Relaxed structures: CdTe/Cd0.5625Mg0.4375Te on CdTe(110)

Each layer is strained to the substrate's lattice, and an alloy is one quasirandom cell.

Bulk Cd0.5625Mg0.4375Te, strained in its (110) plane (9 Cd, 7 Mg and 16 Te atoms), relaxed in r2SCAN+rVV10:
32
Lattice="9.232 0 0 0 13.056 0 0 0 9.1363" pbc="T T T"
Cd 0 0.007 1.137
Cd 4.625 0.019 1.129
Te 2.332 4.903 1.114
Te 6.888 4.874 1.143
Mg 4.617 6.52 1.138
Cd 9.218 6.498 1.137
Te 2.315 11.436 1.138
Te 6.925 11.417 1.116
Te 9.215 1.665 3.429
Cd 2.322 3.268 3.429
Mg 6.922 3.264 3.428
Te 4.616 8.121 3.426
Te 9.227 8.16 3.427
Cd 2.316 9.78 3.429
Cd 6.912 9.792 3.432
Te 4.646 1.636 3.453
Te 2.33 4.908 5.741
Te 6.889 4.878 5.711
Mg 4.616 6.522 5.713
Cd 9.217 6.501 5.718
Te 6.897 11.432 5.741
Te 2.329 11.45 5.712
Mg 4.617 13.053 5.714
Cd 9.224 13.053 5.717
Te 4.615 1.665 7.958
Te 9.23 1.688 7.993
Mg 2.31 3.256 7.994
Mg 6.919 3.261 7.995
Te 4.655 8.139 7.995
Te 9.212 8.181 7.995
Cd 2.329 9.766 7.989
Mg 6.923 9.782 7.992

A superlattice of the two layers (50 Cd, 14 Mg and 64 Te atoms), relaxed in r2SCAN:
128
Lattice="9.232 0 0 0 13.056 0 0 0 36.7365" pbc="T T T"
Cd 4.622 0.004 1.132
Cd 9.227 0.001 1.139
Te 2.31 4.877 1.116
Te 6.924 4.871 1.115
Cd -0.001 6.515 1.141
Cd 4.617 6.519 1.132
Te 2.31 11.428 1.145
Te 6.924 11.41 1.114
Te 4.617 1.629 3.448
Cd 2.309 3.265 3.443
Cd 6.925 3.264 3.444
Te 0 8.154 3.448
Te 4.617 8.153 3.442
Cd 6.924 9.792 3.439
Te 0.001 1.628 3.454
Cd 2.309 9.789 3.45
Te 2.308 4.893 5.756
Te 6.924 4.893 5.757
Cd 0 6.526 5.76
Cd 4.616 6.527 5.757
Te 2.309 11.419 5.761
Te 6.924 11.419 5.754
Cd 0 13.052 5.762
Cd 4.616 13.053 5.758
Te 0 1.63 8.07
Te 4.616 1.63 8.068
Cd 2.308 3.263 8.068
Cd 6.924 3.263 8.069
Te 0 8.158 8.069
Te 4.616 8.156 8.07
Cd 2.308 9.789 8.072
Cd 6.924 9.791 8.067
Cd 4.616 -0.001 10.378
Te 2.308 4.893 10.378
Te 6.924 4.893 10.381
Cd 0 6.526 10.379
Cd 4.616 6.527 10.382
Te 2.308 11.422 10.381
Te 6.924 11.421 10.379
Cd 0 13.054 10.38
Te 0 1.628 12.691
Te 4.616 1.628 12.69
Cd 2.308 3.262 12.689
Cd 6.924 3.262 12.692
Te 0 8.158 12.687
Te 4.616 8.157 12.696
Cd 2.308 9.79 12.691
Cd 6.923 9.791 12.69
Te 2.308 4.895 14.997
Te 6.924 4.896 15.002
Cd 0 6.528 14.997
Cd 4.616 6.531 15.011
Te 2.307 11.417 15.005
Te 6.923 11.417 15.004
Cd -0.001 13.052 15.001
Cd 4.615 13.05 14.999
Te 4.616 1.636 17.303
Te 9.231 1.639 17.305
Cd 2.308 3.272 17.314
Cd 6.924 3.276 17.32
Te 4.616 8.134 17.343
Te 9.231 8.153 17.309
Cd 2.313 9.782 17.315
Cd 6.918 9.783 17.314
Cd 0.001 0.007 19.616
Cd 4.62 0.016 19.617
Te 2.338 4.922 19.613
Te 6.887 4.898 19.644
Mg 4.621 6.527 19.616
Cd 9.22 6.507 19.613
Te 2.313 11.432 19.612
Te 6.924 11.426 19.616
Te 4.65 1.642 21.935
Te 9.206 1.676 21.901
Cd 2.322 3.267 21.913
Mg 6.918 3.272 21.907
Te 4.616 8.113 21.907
Te 9.229 8.162 21.908
Cd 2.32 9.78 21.908
Cd 6.909 9.787 21.921
Mg 4.619 0.008 24.192
Cd 9.222 0.003 24.191
Te 2.338 4.91 24.226
Te 6.886 4.878 24.188
Mg 4.621 6.519 24.193
Cd 9.219 6.497 24.195
Te 6.89 11.438 24.224
Te 2.335 11.462 24.185
Te 4.616 1.672 26.43
Te 9.227 1.702 26.465
Mg 2.314 3.255 26.469
Mg 6.914 3.266 26.466
Te 4.654 8.138 26.465
Te 9.204 8.187 26.467
Cd 2.326 9.768 26.458
Mg 6.914 9.781 26.462
Cd 4.626 0.021 28.736
Cd 9.227 0.01 28.741
Te 2.34 4.905 28.717
Te 6.885 4.875 28.745
Mg 4.621 6.52 28.737
Cd 9.22 6.496 28.742
Te 2.314 11.439 28.744
Te 6.923 11.413 28.718
Te 9.208 1.676 31.031
Cd 2.326 3.269 31.034
Mg 6.92 3.275 31.029
Te 4.616 8.111 31.025
Te 9.228 8.157 31.035
Cd 2.32 9.779 31.035
Cd 6.908 9.789 31.037
Te 4.655 1.641 31.06
Mg 4.622 0.01 33.319
Cd 9.224 0.005 33.32
Te 6.887 4.875 33.313
Mg 4.622 6.515 33.309
Cd 9.22 6.495 33.326
Te 6.892 11.439 33.343
Te 2.336 11.466 33.309
Te 2.339 4.907 33.352
Te 4.616 1.664 35.565
Te 9.23 1.694 35.6
Mg 2.316 3.247 35.592
Mg 6.914 3.252 35.584
Te 4.653 8.163 35.557
Te 9.205 8.191 35.596
Cd 2.322 9.775 35.582
Mg 6.921 9.789 35.586
